Ta6RuCo (Pm-3)

Ta6RuCo was derived from V6RuCo (Pm-3; itself a constructed crystal) by replacing V by Ta.

How was it computed?
We optimised the atoms and lattice with plane-wave r2SCAN, keeping the symmetry. For comparison we relaxed it with the hybrid HSE06 and PBEsol.

Computing times, on virtual CPUs of a shared AMD EPYC server
Method | k-points | One run
r2SCAN | 8×8×8 | 46 s on 1 CPU
PBEsol | 8×8×8 | 32 s on 1 CPU
r2SCAN+rVV10 | 8×8×8 | 28 s on 1 CPU
HSE06 | 7×7×7 | 27 s on 8 CPUs
HISS | 7×7×7 | 30 s on 8 CPUs
One run is the wall time to compute the 8-atom cell from scratch, at fixed geometry with those k-points, plus any analysis of its bands, orbitals and charges, which differs between methods.

The properties listed below are for a state with no moment on Co. The resistivity is only the part that phonons cause in a perfect, ordered crystal, by the Boltzmann equation with harmonic phonons and no thermal expansion. In tests, half of 74 compounds measured 1.1 to 2 times r2SCAN's value, or 1.2 to 2.1 times PBEsol's, in part from their defects. A quarter measured more, carbides often several times as much, and a few about a third less than was computed. Spin-orbit coupling is left out, and can matter with Ta: in tests with Ta, W, Re, Ir and Pt, leaving it out put the resistivity 4 to 36% low. HSE06 tends to make a metal's bands too wide and its moments too large, so a GGA is often nearer to measurement.

Where are the atoms?
The crystal is cubic (Pm-3). Its primitive cell in fractional coordinates:
a, b, c = 5.095, 5.095, 5.095 Å; α, β, γ = 90°, 90°, 90°
Ta 0.2497 0 0.5
Ta 0.7503 0 0.5
Ta 0.5 0.2497 0
Ta 0.5 0.7503 0
Ta 0 0.5 0.2497
Ta 0 0.5 0.7503
Co 0 0 0
Ru 0.5 0.5 0.5

What does the calculation predict?
Formation energy (eV/atom): r2SCAN gives −0.160, HSE06 gives −0.128, PBEsol gives −0.169
Volume per atom (Å³): r2SCAN gives 16.54, HSE06 gives 16.46, PBEsol gives 16.27
Resistivity from phonons at 300 K (mean over directions), in μΩ cm: r2SCAN gives 28.4, PBEsol gives 31.3
Bulk modulus (GPa): PBEsol gives 237

It has no band gap in r2SCAN, and the states at the Fermi level are mainly Ta d. It has none in HSE06 or HISS either.

What is known of its stability?
At 0 K, r2SCAN finds no imaginary vibration in a supercell of 216 atoms.